Relaxed structures: I4/mmm SnF4(001) on Pm-3m CsPbBr3(100)

2 cells of SnF4(001) on 1 of CsPbBr3(100), with [1-10] along [010]; the film is strained by +2.3% and +2.3% in the plane and −0.4% along its normal. The learned potential PET-MAD placed the film on the substrate, for up to three pairs of terminations. DFT then relaxed up to 6 Å on each side of the interface, with the rest of the substrate held and the rest of the film rigid, and the same atoms of each slab alone.

The interface (12 Br, 4 Cs, 40 F, 4 Pb and 10 Sn atoms), relaxed in r2SCAN+rVV10:
70
Lattice="5.8804 0 0 0 5.8804 0 0 0 56" pbc="T T F"
Pb 2.93 2.936 7.357
Br 5.873 2.933 7.723
Br 2.932 5.874 7.723
Br 2.932 2.935 10.186
Cs 5.879 5.877 10.205
Br 2.94 0 13.182
Br 0 2.94 13.182
Pb 2.94 2.94 13.182
Cs 0 0 16.123
Br 2.94 2.94 16.123
Br 2.94 0 19.063
Br 0 2.94 19.063
Pb 2.94 2.94 19.063
Cs 0 0 22.003
Br 2.94 2.94 22.003
Br 5.859 2.807 24.917
Br 2.902 5.772 24.895
Pb 2.921 2.827 25.079
Cs 5.856 5.78 27.444
Br 2.933 2.761 27.899
F 5.862 2.599 29.45
F 2.924 5.642 29.448
F 1.44 4.129 31.246
F 4.405 4.129 31.243
F 1.432 1.154 31.285
F 4.413 1.154 31.278
Sn 5.862 2.644 31.333
Sn 2.923 5.587 31.333
F 5.864 2.662 33.216
F 2.928 5.569 33.217
F 2.917 2.615 33.265
F 5.854 5.553 33.268
F 1.448 1.144 35.159
F 4.388 1.144 35.159
Sn 2.919 2.615 35.16
F 1.448 4.084 35.159
F 4.388 4.084 35.159
Sn 5.859 5.555 35.16
F 2.918 2.613 37.053
F 5.857 2.614 37.053
F 2.917 5.554 37.053
F 5.858 5.553 37.053
F 1.448 1.144 38.946
F 4.388 1.144 38.946
Sn 5.859 2.615 38.947
F 1.448 4.084 38.946
F 4.388 4.084 38.946
Sn 2.919 5.555 38.947
F 2.917 2.614 40.84
F 5.858 2.613 40.84
F 2.918 5.553 40.84
F 5.857 5.554 40.84
F 1.448 1.144 42.733
F 4.388 1.144 42.733
Sn 2.919 2.615 42.734
F 1.448 4.084 42.733
F 4.388 4.084 42.733
Sn 5.859 5.555 42.734
F 2.917 2.614 44.619
F 5.857 5.555 44.619
F 5.857 2.615 44.764
F 2.917 5.555 44.764
Sn 5.86 2.608 46.649
Sn 2.919 5.548 46.649
F 1.448 1.139 46.66
F 4.39 1.138 46.663
F 1.45 4.078 46.663
F 4.388 4.079 46.66
F 5.854 2.61 48.523
F 2.914 5.55 48.523

The strained slab of I4/mmm SnF4(001) alone (40 F and 10 Sn atoms), relaxed in r2SCAN+rVV10:
50
Lattice="5.8804 0 0 0 5.8804 0 0 0 33.6" pbc="T T F"
F 5.855 2.554 7.27
F 2.913 5.497 7.27
F 1.446 1.086 9.122
F 4.387 1.084 9.122
Sn 5.856 2.555 9.137
F 1.446 4.026 9.122
F 4.386 4.026 9.123
Sn 2.916 5.496 9.138
F 5.855 2.556 11.021
F 2.913 5.497 11.022
F 2.913 2.558 11.13
F 5.856 5.499 11.13
F 1.445 1.088 13.013
F 4.385 1.088 13.013
Sn 2.916 2.559 13.013
F 1.445 4.028 13.013
F 4.385 4.028 13.013
Sn 5.856 5.499 13.013
F 2.915 2.557 14.907
F 5.854 2.558 14.906
F 2.914 5.498 14.906
F 5.855 5.497 14.907
F 1.445 1.088 16.8
F 4.385 1.088 16.8
Sn 5.856 2.559 16.8
F 1.445 4.028 16.8
F 4.385 4.028 16.8
Sn 2.916 5.499 16.8
F 2.914 2.558 18.693
F 5.855 2.557 18.694
F 2.915 5.497 18.694
F 5.854 5.498 18.693
F 1.445 1.088 20.587
F 4.385 1.088 20.587
Sn 2.916 2.559 20.587
F 1.445 4.028 20.587
F 4.385 4.028 20.587
Sn 5.856 5.499 20.587
F 2.914 2.558 22.473
F 5.854 5.499 22.473
F 5.854 2.559 22.617
F 2.914 5.499 22.617
F 1.444 1.083 24.514
F 4.387 1.082 24.516
Sn 5.856 2.552 24.503
F 1.446 4.022 24.516
F 4.385 4.023 24.514
Sn 2.916 5.492 24.503
F 5.851 2.554 26.376
F 2.911 5.494 26.376

The interface (12 Br, 4 Cs, 40 F, 4 Pb and 10 Sn atoms), relaxed in r2SCAN+rVV10:
70
Lattice="5.8804 0 0 0 5.8804 0 0 0 56" pbc="T T F"
Br 2.912 2.928 6.98
Cs 5.874 5.877 7.631
Pb 2.93 2.939 9.876
Br 5.871 2.929 10.074
Br 2.921 5.877 10.07
Cs 0 0 12.949
Br 2.94 2.94 12.949
Br 2.94 0 15.89
Br 0 2.94 15.89
Pb 2.94 2.94 15.89
Cs 0 0 18.83
Br 2.94 2.94 18.83
Br 2.94 0 21.77
Br 0 2.94 21.77
Pb 2.94 2.94 21.77
Br 2.95 2.946 24.708
Cs 0.019 0.011 24.78
Br 2.959 0.006 27.173
Br 0.015 2.951 27.174
Pb 2.959 2.95 27.564
F 1.568 1.575 29.91
F 4.359 4.361 29.905
F 0.022 0.029 31.679
F 2.967 0.03 31.744
F 0.028 2.972 31.738
Sn 1.494 1.499 31.787
F 2.961 2.97 31.793
Sn 4.434 4.438 31.783
F 1.471 1.479 33.669
F 4.421 1.466 33.699
F 1.493 4.399 33.699
F 4.462 4.473 33.664
F 0.021 0.004 35.589
F 2.961 0.004 35.589
Sn 4.432 1.475 35.59
F 0.021 2.944 35.589
F 2.961 2.945 35.589
Sn 1.492 4.415 35.59
F 1.49 1.474 37.483
F 4.431 1.473 37.483
F 1.491 4.413 37.483
F 4.43 4.414 37.483
F 0.021 0.004 39.376
F 2.961 0.004 39.376
Sn 1.492 1.475 39.377
F 0.021 2.945 39.376
F 2.961 2.944 39.376
Sn 4.432 4.415 39.377
F 1.491 1.473 41.27
F 4.43 1.474 41.27
F 1.49 4.414 41.27
F 4.431 4.413 41.27
F 0.021 0.004 43.163
F 2.961 0.004 43.163
Sn 4.432 1.475 43.164
F 0.021 2.944 43.163
F 2.961 2.945 43.163
Sn 1.492 4.415 43.164
F 4.43 1.475 45.049
F 1.49 4.415 45.049
F 1.49 1.475 45.194
F 4.43 4.415 45.194
Sn 1.492 1.468 47.079
F 0.021 2.939 47.09
F 2.963 2.938 47.092
Sn 4.433 4.408 47.079
F 0.023 5.878 47.092
F 2.961 5.879 47.09
F 1.487 1.47 48.953
F 4.427 4.41 48.953
